Relaxed surfaces of NbTa2C2 (R-3m)

Miller indices refer to the conventional cell with roughly a = 3.1 Å, c = 22.4 Å. A slab's termination, or an adsorbate's site, needn't be the most stable one. Unless it was free, the lattice is the bulk crystal's, which may come from another functional.

A (01-15) slab (8 C, 4 Nb and 8 Ta atoms), relaxed in RPBE:
20
Lattice="3.1685 0 0 1.5842 8.8018 0 0 0 22.4305" pbc="T T F"
C 3.169 4.748 7.543
Ta 1.585 6.188 7.613
C 3.169 1.494 7.676
Nb 1.585 3.126 7.821
Ta 1.585 0.066 7.991
Ta 3.17 4.784 9.843
C 1.585 3.295 9.956
C 1.584 0.066 10.114
Nb 3.169 1.692 10.08
Ta 1.582 7.369 10.286
Ta 1.586 3.354 12.144
C 3.169 1.854 12.316
Nb 1.584 0.228 12.351
C 1.584 7.427 12.474
Ta 3.167 5.938 12.588
Ta 3.168 1.855 14.439
Nb 1.584 7.596 14.61
C 1.584 0.426 14.754
Ta 1.583 4.534 14.817
C 3.168 5.974 14.887

A (01-15) slab with H added as an adsorbate (16 C, 1 H, 8 Nb and 16 Ta atoms), relaxed in RPBE with the first 20 atoms held:
41
Lattice="6.3369 0 0 1.5842 8.8018 0 0 0 22.4305" pbc="T T F"
C 3.169 4.748 6.293
C 6.338 4.748 6.293
C 3.169 1.494 6.426
C 6.337 1.494 6.426
Ta 1.585 6.188 6.363
Ta 4.754 6.188 6.363
Nb 1.585 3.126 6.571
Nb 4.753 3.126 6.571
Ta 1.585 0.066 6.741
Ta 4.753 0.066 6.741
Ta 3.17 4.784 8.593
Ta 6.339 4.784 8.593
C 1.585 3.295 8.706
C 4.753 3.295 8.706
Nb 3.169 1.692 8.83
Nb 6.337 1.692 8.83
C 1.584 0.066 8.864
C 4.753 0.066 8.864
Ta 1.582 7.369 9.036
Ta 4.751 7.369 9.036
Ta 1.586 3.355 10.897
Ta 4.753 3.356 10.897
Nb 1.582 0.234 11.1
Nb 4.75 0.233 11.099
C 3.168 1.857 11.075
C 6.336 1.859 11.069
C 1.583 7.432 11.221
C 4.751 7.43 11.22
Ta 3.166 5.94 11.334
Ta 6.335 5.941 11.335
Ta 3.165 1.852 13.199
Ta 6.333 1.863 13.191
Nb 1.576 7.599 13.349
Nb 4.756 7.593 13.35
C 1.582 0.427 13.489
C 4.749 0.43 13.486
Ta 1.568 4.554 13.572
Ta 4.765 4.552 13.572
C 3.166 5.99 13.626
C 6.335 5.996 13.637
H 3.166 3.454 14.341
